Relaxed point defects in Bi4ZnO9 (P2/c)

Each is one defect in a periodic cell, named by the atoms that it adds and removes. Nearby atoms may have rearranged, and its site needn't be the most stable one. Unless it was free, the lattice is the bulk crystal's, which may come from another functional.

O in place of one Bi atom (Bi15O37Zn4, charge -7), loosely relaxed in r2SCAN:
56
Lattice="8.0831 -5.6894 0.1033 -8.0831 -5.6894 -0.1033 -1.1333 -5.6894 -8.7783" pbc="T T T"
O 4.113 -11.104 -8.355
O 1.448 -14.598 -8.302
O -3.896 -11.314 -8.164
Bi 0.097 -10.355 -8.219
Bi -5.407 -12.946 -7.731
Bi 2.884 -12.955 -7.516
O -1.104 -11.865 -7.507
O -1.785 -6.294 -7.365
O -1.873 -14.277 -7.149
O -1.191 -9.14 -7.128
O -6.974 -8.792 -6.962
Zn -2.786 -10.314 -6.712
Zn 5.321 -10.28 -6.675
O 1.345 -11.123 -6.631
O 1.09 -5.777 -6.621
O -4.381 -9.238 -6.257
O 3.707 -9.286 -6.046
Bi -0.671 -13.168 -5.767
Bi -0.554 -7.108 -5.717
O 3.32 -6.511 -5.513
O -4.562 -6.449 -5.507
Bi -5.927 -10.327 -5.309
O -2.106 -11.364 -5.143
Bi 2.386 -10.338 -4.925
O -1.901 -5.459 -4.895
O 0.951 -8.875 -4.704
O -7.196 -8.901 -4.424
O -2.033 -8.191 -4.197
O 5.985 -8.27 -4.089
Bi 4.588 -6.748 -3.858
Bi -3.359 -6.692 -3.771
O 0.734 -5.84 -3.823
O 1.089 -11.407 -3.597
O 3.363 -4.967 -3.447
O 3.686 -10.555 -3.226
Bi -0.458 -9.821 -3.121
Bi -0.648 -4.223 -3.046
O -4.74 -7.919 -2.878
O 3.309 -7.831 -2.694
Zn 1.708 -6.785 -2.326
Zn -6.296 -6.92 -2.185
O 5.712 -5.927 -2.232
O -2.332 -5.917 -2.087
O 0.322 -8.132 -2.005
O 0.106 -2.132 -1.666
Bi 4.093 -4.275 -1.302
O -0.113 -10.607 -1.07
O 0.052 -5.056 -1.112
Bi -3.872 -4.524 -1.025
O -5.181 -6.154 -0.724
O 2.552 -5.958 -0.597
Bi 6.878 -6.585 -0.496
O -2.904 -8.32 -0.435
Bi -1.017 -7.264 -0.402
O -2.48 -2.497 -0.22
O 2.47 -3.181 -0.108

O in place of one Bi atom (Bi15O37Zn4, charge -2, atomic moments summing to 0.9 μB), loosely relaxed in r2SCAN:
56
Lattice="8.0831 -5.6894 0.1033 -8.0831 -5.6894 -0.1033 -1.1333 -5.6894 -8.7783" pbc="T T T"
Bi -0.066 -15.69 -8.269
O -3.3 -8.249 -8.288
Bi 0.118 -10.322 -8.204
O 4.293 -11.266 -8.036
O -0.73 -12.276 -7.844
O -3.477 -11.53 -7.795
O -0.985 -6.288 -7.761
Bi -5.189 -12.93 -7.533
Bi 2.984 -13.025 -7.4
O -1.503 -14.652 -6.972
O -1.063 -9.247 -6.886
O 1.297 -11.071 -6.612
O -7.124 -10.91 -6.55
Zn -2.86 -10.013 -6.596
Zn 5.121 -10.177 -6.493
O -4.614 -9.201 -6.172
O 3.507 -9.11 -6.112
Bi -0.674 -12.997 -5.678
Bi -0.54 -7.112 -5.703
O -4.752 -6.494 -5.519
O 3.141 -6.468 -5.328
O -2.122 -11.34 -5.104
O -2.056 -5.553 -5.113
Bi -5.93 -10.301 -4.974
Bi 2.26 -10.28 -4.903
O -2.153 -8.194 -4.497
O 0.863 -8.829 -4.369
O -7.174 -8.748 -4.295
O 5.954 -8.246 -4.202
O 0.801 -11.463 -3.802
Bi 4.559 -6.77 -3.757
Bi -3.428 -6.687 -3.837
O 0.751 -5.724 -3.631
O -4.473 -10.507 -3.467
O 3.635 -10.565 -3.366
Bi -0.693 -9.872 -3.206
Bi -0.832 -4.189 -2.998
Zn -6.606 -7.334 -2.899
O 3.218 -7.852 -2.728
O -4.748 -7.846 -2.702
Zn 1.641 -6.892 -2.254
O -2.131 -6.083 -2.272
O 5.615 -6.041 -2.048
O -0.083 -2.264 -1.79
O 0.105 -7.985 -1.645
Bi 4.031 -4.103 -1.272
O -0.168 -10.719 -1.211
O -0.265 -4.876 -0.932
O -4.248 -4.614 -0.916
O 2.5 -5.68 -0.809
O -4.985 -5.73 -0.566
Bi -1.178 -6.792 -0.496
Bi 6.863 -6.729 -0.436
O -2.625 -8.251 -0.154
O -4.671 -3.517 -0.233
O 2.511 -3.077 0.016

O in place of one Bi atom (Bi15O37Zn4, charge -4, atomic moments summing to 0.9 μB), loosely relaxed in r2SCAN:
56
Lattice="8.0831 -5.6894 0.1033 -8.0831 -5.6894 -0.1033 -1.1333 -5.6894 -8.7783" pbc="T T T"
O -3.589 -8.181 -8.8
O 1.416 -8.834 -8.7
O 4.151 -11.165 -8.341
O -1.747 -14.634 -8.152
Bi 0.073 -10.32 -8.22
O -3.601 -11.347 -8.08
Bi -5.401 -12.736 -7.795
O -0.873 -12.158 -7.682
Bi 2.797 -13.091 -7.592
O -1.686 -6.33 -7.343
O -1.185 -9.187 -7.044
O -1.652 -14.656 -6.814
O -6.94 -11.329 -6.629
O 1.206 -11.043 -6.557
Zn -2.846 -10.165 -6.606
Zn 5.101 -10.647 -6.476
O -4.586 -9.275 -6.3
O 3.717 -9.285 -6.023
Bi -0.545 -7.137 -5.696
Bi -0.358 -12.777 -5.51
O -4.45 -6.369 -5.548
O 3.406 -6.538 -5.42
O -1.973 -11.265 -5.13
Bi -5.852 -10.447 -5.095
Bi 2.361 -10.319 -4.931
O -1.864 -5.523 -4.828
O -7.241 -8.953 -4.653
O -2.1 -8.257 -4.375
O 1.067 -8.836 -4.291
O 6.22 -8.124 -4.083
O 0.887 -11.547 -3.862
Bi 4.726 -6.708 -3.813
Bi -3.405 -6.792 -3.742
O 0.925 -5.802 -3.609
O -4.45 -10.57 -3.496
O 3.532 -10.646 -3.193
Bi -0.651 -4.244 -3.125
Bi -0.477 -9.808 -3.016
O -4.878 -7.88 -2.82
O 3.499 -7.83 -2.595
Zn 1.803 -6.954 -2.171
O -2.153 -6.017 -2.214
O 5.817 -5.884 -2.16
Zn -6.373 -6.73 -2.041
O 0.129 -7.908 -1.822
O 0.137 -2.26 -1.563
O 0.283 -10.921 -1.258
Bi -3.936 -4.158 -1.237
Bi 4.123 -4.224 -1.197
O -0.147 -4.996 -1.007
O -5.024 -5.976 -0.725
O 2.546 -5.793 -0.67
O -2.771 -8.144 -0.49
Bi -1.127 -6.875 -0.491
Bi 6.947 -6.634 -0.448
O 2.768 -8.75 0.002

O in place of one Zn atom (Bi16O37Zn3, charge +2, atomic moments summing to 1.8 μB), loosely relaxed in r2SCAN:
56
Lattice="8.0831 -5.6894 0.1033 -8.0831 -5.6894 -0.1033 -1.1333 -5.6894 -8.7783" pbc="T T T"
O 1.334 -14.543 -8.693
O -3.655 -8.311 -8.714
O 1.477 -8.909 -8.633
Bi -7.966 -10.483 -8.385
O 4.012 -11.333 -8.334
Bi 0.06 -10.409 -8.212
O -3.665 -11.432 -8.046
O -0.929 -12.302 -7.764
O -1.039 -6.55 -7.79
Bi -5.215 -13.031 -7.54
Bi 2.813 -13.04 -7.403
O -1.143 -9.263 -6.933
O -1.209 -15.068 -6.751
O -6.922 -11.197 -6.686
Zn -2.907 -10.177 -6.638
O 1.166 -11.164 -6.542
O -4.578 -9.228 -6.2
O 3.432 -9.047 -6.176
O 5.926 -10.221 -6.124
Bi -0.434 -7.433 -5.757
Bi -0.458 -12.722 -5.499
O -4.594 -6.399 -5.547
O 3.263 -6.47 -5.341
O -1.654 -5.265 -5.166
O -2.057 -11.244 -5.101
Bi -5.852 -10.318 -4.977
Bi 2.324 -10.254 -4.997
O 0.889 -8.788 -4.451
O -2.055 -8.074 -4.457
O -7.124 -8.747 -4.45
O 6.109 -8.15 -4.12
O 0.888 -11.396 -3.757
Bi -3.51 -6.776 -3.789
Bi 4.658 -6.73 -3.784
O 0.888 -5.717 -3.642
O -4.431 -10.572 -3.384
O 3.67 -10.515 -3.378
Bi -0.628 -9.75 -3.085
Bi -0.595 -4.019 -3.066
O -4.763 -7.922 -2.69
O 3.411 -7.864 -2.526
Zn -6.418 -6.923 -2.368
O -2.303 -5.911 -2.282
Zn 1.707 -6.902 -2.223
O 5.767 -5.87 -2.16
O 0.033 -7.87 -1.836
O -0.016 -2.13 -1.797
Bi -4.038 -4.063 -1.388
Bi 4.124 -4.327 -1.098
O -0.252 -10.533 -0.982
O -0.245 -4.864 -0.965
O -5.534 -5.76 -0.936
O 2.505 -5.803 -0.716
Bi -1.224 -6.766 -0.592
Bi 6.761 -6.73 -0.477
O -2.684 -8.272 -0.286

O in place of one Zn atom (Bi16O37Zn3, charge -2, atomic moments summing to 1.8 μB), loosely relaxed in r2SCAN:
56
Lattice="8.0831 -5.6894 0.1033 -8.0831 -5.6894 -0.1033 -1.1333 -5.6894 -8.7783" pbc="T T T"
O -3.552 -8.317 -8.654
O 1.476 -8.9 -8.638
O 4.117 -11.351 -8.414
Bi 0.07 -10.381 -8.255
Bi 0.042 -15.815 -8.21
O -3.686 -11.297 -8.07
O -0.853 -12.307 -7.778
Bi -5.387 -12.701 -7.75
O -1.164 -6.393 -7.682
Bi 2.873 -12.979 -7.495
O -1.146 -9.263 -7.01
O -2.023 -14.458 -6.948
O -6.929 -11.156 -6.618
O 1.203 -11.129 -6.615
Zn -2.881 -10.076 -6.608
O 5.113 -9.619 -6.446
O -4.616 -9.252 -6.23
O 3.998 -8.897 -6.043
Bi -0.558 -7.268 -5.709
Bi -0.378 -12.756 -5.457
O -4.608 -6.412 -5.533
O 3.246 -6.564 -5.361
O -2.032 -11.292 -5.166
Bi -5.827 -10.389 -4.983
Bi 2.295 -10.264 -4.902
O -1.77 -5.663 -4.749
O -7.263 -8.935 -4.614
O -2.19 -8.329 -4.598
O 0.846 -8.777 -4.255
O 6.195 -8.169 -4.095
O 0.735 -11.517 -3.852
Bi -3.408 -6.808 -3.852
Bi 4.699 -6.764 -3.842
O -4.35 -10.58 -3.481
O 0.975 -5.789 -3.545
O -4.634 -5.076 -3.236
Bi -0.666 -4.295 -3.177
Bi -0.675 -9.826 -3.083
O -4.771 -7.889 -2.724
O 3.463 -7.937 -2.65
Zn -6.348 -6.772 -2.21
O -2.289 -6.094 -2.176
O 5.842 -6.012 -2.203
Zn 1.759 -7.052 -2.149
O 0.075 -7.992 -1.654
O 0.16 -2.245 -1.685
Bi -3.855 -4.092 -1.355
O 0.13 -10.835 -1.264
Bi 4.133 -4.245 -1.165
O -0.266 -4.927 -0.966
O 2.516 -5.777 -0.765
O -5.34 -5.739 -0.586
Bi -1.207 -6.807 -0.493
Bi 6.904 -6.789 -0.498
O -2.716 -8.188 -0.23
O 2.773 -8.714 -0.124

O in place of one Zn atom (Bi16O37Zn3, charge -4), loosely relaxed in r2SCAN:
56
Lattice="8.0831 -5.6894 0.1033 -8.0831 -5.6894 -0.1033 -1.1333 -5.6894 -8.7783" pbc="T T T"
O -3.544 -8.335 -8.54
O 4.116 -11.376 -8.436
Bi 0.103 -10.343 -8.264
Bi 0.016 -15.828 -8.183
O -3.727 -11.359 -7.997
Bi -5.396 -12.835 -7.675
O -0.678 -12.22 -7.727
O -1.178 -6.427 -7.695
Bi 2.877 -12.914 -7.432
O -1.955 -14.081 -7.266
O -1.145 -9.251 -7.003
O 5.166 -9.37 -6.819
O 1.342 -10.911 -6.656
O -6.983 -11.105 -6.557
Zn -2.891 -10.042 -6.606
O -4.633 -9.249 -6.199
O 4.101 -8.664 -6.165
Bi -0.571 -7.295 -5.687
Bi -0.326 -12.698 -5.457
O -4.566 -6.392 -5.504
O 3.122 -6.594 -5.312
O -2.075 -11.343 -5.222
Bi -5.852 -10.375 -4.952
Bi 2.406 -10.088 -4.856
O -1.784 -5.673 -4.709
O -2.226 -8.349 -4.633
O -7.284 -8.93 -4.549
O 0.707 -8.697 -4.21
O 6.262 -8.195 -4.177
Bi 4.689 -6.868 -3.912
O 0.731 -11.428 -3.845
Bi -3.409 -6.831 -3.811
O -4.314 -10.637 -3.526
O 0.975 -5.758 -3.459
O -4.661 -5.213 -3.088
Bi -0.69 -4.329 -3.098
Bi -0.679 -9.797 -3.039
O -4.816 -7.98 -2.781
O 3.436 -8.037 -2.72
Zn -6.343 -6.754 -2.218
O 5.788 -6.155 -2.22
Zn 1.768 -7.104 -2.146
O -2.187 -6.213 -2.146
O 0.151 -2.281 -1.697
O 0.13 -8.073 -1.56
O 0.137 -10.901 -1.266
Bi 4.112 -4.258 -1.263
Bi -3.834 -4.245 -1.228
O -0.314 -4.98 -0.888
O 2.523 -5.779 -0.809
Bi 6.882 -6.835 -0.499
O -5.351 -5.782 -0.525
O -2.906 -8.141 -0.35
Bi -1.178 -6.935 -0.329
O 2.801 -8.768 -0.097
O 2.541 -3.157 -0.066

O in place of one Zn atom (Bi16O37Zn3, charge +1, atomic moments summing to 0.9 μB), loosely relaxed in r2SCAN:
56
Lattice="8.0831 -5.6894 0.1033 -8.0831 -5.6894 -0.1033 -1.1333 -5.6894 -8.7783" pbc="T T T"
O 1.328 -14.541 -8.697
O -3.662 -8.343 -8.744
O 1.414 -8.891 -8.621
Bi -7.973 -10.48 -8.39
O 4.068 -11.384 -8.288
Bi 0.073 -10.407 -8.211
O -3.679 -11.337 -8.101
O -1.032 -6.559 -7.8
O -0.943 -12.281 -7.747
Bi -5.198 -13.026 -7.568
Bi 2.819 -13.027 -7.417
O -1.15 -9.264 -6.935
O -1.245 -15.086 -6.74
O -6.956 -11.16 -6.671
Zn -2.912 -10.17 -6.654
O 1.149 -11.166 -6.52
O -4.571 -9.213 -6.196
O 3.404 -9.074 -6.192
O 5.904 -10.241 -6.143
Bi -0.424 -7.45 -5.773
Bi -0.454 -12.706 -5.489
O -4.621 -6.404 -5.541
O 3.274 -6.483 -5.373
O -1.702 -5.286 -5.174
O -2.055 -11.239 -5.104
Bi -5.842 -10.327 -4.986
Bi 2.307 -10.255 -4.987
O -7.112 -8.752 -4.457
O -2.049 -8.073 -4.465
O 0.875 -8.793 -4.432
O 6.09 -8.163 -4.136
Bi -3.5 -6.759 -3.809
Bi 4.65 -6.728 -3.79
O 0.874 -11.394 -3.737
O 0.89 -5.723 -3.647
O -4.437 -10.584 -3.412
O 3.667 -10.508 -3.382
Bi -0.644 -9.739 -3.065
Bi -0.578 -4.029 -3.082
O -4.75 -7.891 -2.698
O 3.399 -7.868 -2.537
Zn -6.41 -6.929 -2.358
O -2.302 -5.905 -2.293
Zn 1.709 -6.889 -2.204
O 5.8 -5.925 -2.18
O 0.025 -7.85 -1.832
O 0.002 -2.148 -1.799
Bi -4.034 -4.065 -1.381
Bi 4.14 -4.301 -1.091
O -0.255 -10.536 -0.986
O -0.218 -4.863 -0.978
O -5.54 -5.754 -0.937
O 2.52 -5.832 -0.675
Bi -1.228 -6.74 -0.575
Bi 6.767 -6.752 -0.483
O -2.556 -8.269 -0.147

O in place of one Zn atom (Bi16O37Zn3, charge -1, atomic moments summing to 0.9 μB), loosely relaxed in r2SCAN:
56
Lattice="8.0831 -5.6894 0.1033 -8.0831 -5.6894 -0.1033 -1.1333 -5.6894 -8.7783" pbc="T T T"
O -3.618 -8.299 -8.765
O 1.432 -8.871 -8.675
O 4.115 -11.343 -8.416
Bi 0.028 -15.823 -8.162
Bi 0.062 -10.371 -8.241
O -3.678 -11.278 -8.128
Bi -5.362 -12.694 -7.756
O -0.878 -12.324 -7.749
O -1.17 -6.416 -7.671
Bi 2.83 -12.978 -7.563
O -1.183 -9.261 -7.032
O -2.424 -14.414 -6.769
O -6.884 -11.22 -6.647
Zn -2.887 -10.13 -6.608
O 1.179 -11.098 -6.538
O 4.865 -9.682 -6.326
O -4.597 -9.249 -6.255
O 3.523 -9.131 -6.132
Bi -0.524 -7.292 -5.758
O -4.626 -6.451 -5.535
Bi -0.376 -12.764 -5.428
O 3.361 -6.532 -5.406
O -1.988 -11.263 -5.138
Bi -5.8 -10.399 -5.015
Bi 2.293 -10.441 -4.866
O -1.72 -5.671 -4.816
O -7.269 -8.971 -4.688
O -2.126 -8.33 -4.539
O 1.074 -8.885 -4.314
O 6.19 -8.159 -4.08
Bi -3.345 -6.789 -3.867
O 0.816 -11.595 -3.774
Bi 4.732 -6.711 -3.806
O 1.001 -5.818 -3.592
O -4.381 -10.562 -3.458
O 3.65 -10.596 -3.296
Bi -0.657 -4.327 -3.226
Bi -0.597 -9.795 -3.074
O -4.712 -7.816 -2.712
O 3.534 -7.838 -2.539
O -2.251 -6.042 -2.206
O 5.901 -5.894 -2.223
Zn 1.796 -6.987 -2.129
Zn -6.328 -6.865 -2.099
O 0.109 -7.952 -1.72
O 0.129 -2.222 -1.675
Bi -3.853 -4.059 -1.337
O 0.057 -10.75 -1.184
Bi 4.149 -4.23 -1.143
O -0.197 -4.947 -1.006
O 2.553 -5.811 -0.657
O -5.414 -5.724 -0.612
Bi -1.179 -6.789 -0.53
Bi 6.887 -6.754 -0.503
O -2.648 -8.21 -0.271
O 2.74 -8.736 -0.095

O in place of one Zn atom (Bi16O37Zn3, charge -3, atomic moments summing to 0.9 μB), loosely relaxed in r2SCAN:
56
Lattice="8.0831 -5.6894 0.1033 -8.0831 -5.6894 -0.1033 -1.1333 -5.6894 -8.7783" pbc="T T T"
O 1.465 -8.885 -8.698
O -3.53 -8.326 -8.568
O 4.127 -11.366 -8.411
Bi 0.086 -10.369 -8.251
Bi 0.056 -15.827 -8.182
O -3.685 -11.325 -8.016
O -0.824 -12.249 -7.761
Bi -5.391 -12.745 -7.74
O -1.143 -6.413 -7.675
Bi 2.891 -12.943 -7.44
O -1.93 -14.302 -7.148
O -1.135 -9.249 -7
O 5.209 -9.541 -6.725
O -6.907 -11.184 -6.594
O 1.205 -11.063 -6.603
Zn -2.872 -10.044 -6.597
O 4.084 -8.921 -6.303
O -4.622 -9.275 -6.209
Bi -0.56 -7.292 -5.66
Bi -0.335 -12.688 -5.462
O -4.608 -6.403 -5.501
O 3.219 -6.637 -5.321
O -2.04 -11.293 -5.161
Bi -5.826 -10.416 -4.969
Bi 2.305 -10.124 -4.85
O -1.788 -5.657 -4.735
O -7.268 -8.957 -4.637
O -2.226 -8.329 -4.608
O 6.189 -8.207 -4.177
O 0.705 -8.701 -4.135
O 0.7 -11.439 -3.853
Bi 4.713 -6.809 -3.851
Bi -3.438 -6.809 -3.83
O -4.327 -10.617 -3.49
O 0.972 -5.785 -3.512
Bi -0.677 -4.294 -3.178
O -4.734 -5.184 -3.114
Bi -0.725 -9.788 -3.017
O -4.785 -7.951 -2.726
O 3.439 -8.007 -2.7
Zn 1.745 -7.099 -2.153
Zn -6.334 -6.726 -2.228
O -2.245 -6.106 -2.185
O 5.816 -6.124 -2.18
O 0.172 -2.24 -1.704
O 0.08 -8.014 -1.556
Bi -3.864 -4.113 -1.342
O 0.152 -10.852 -1.249
Bi 4.118 -4.248 -1.201
O -0.287 -4.912 -0.941
O 2.506 -5.775 -0.795
Bi 6.92 -6.817 -0.472
O -5.303 -5.762 -0.534
Bi -1.207 -6.807 -0.443
O -2.781 -8.141 -0.331
O 2.772 -8.721 -0.136
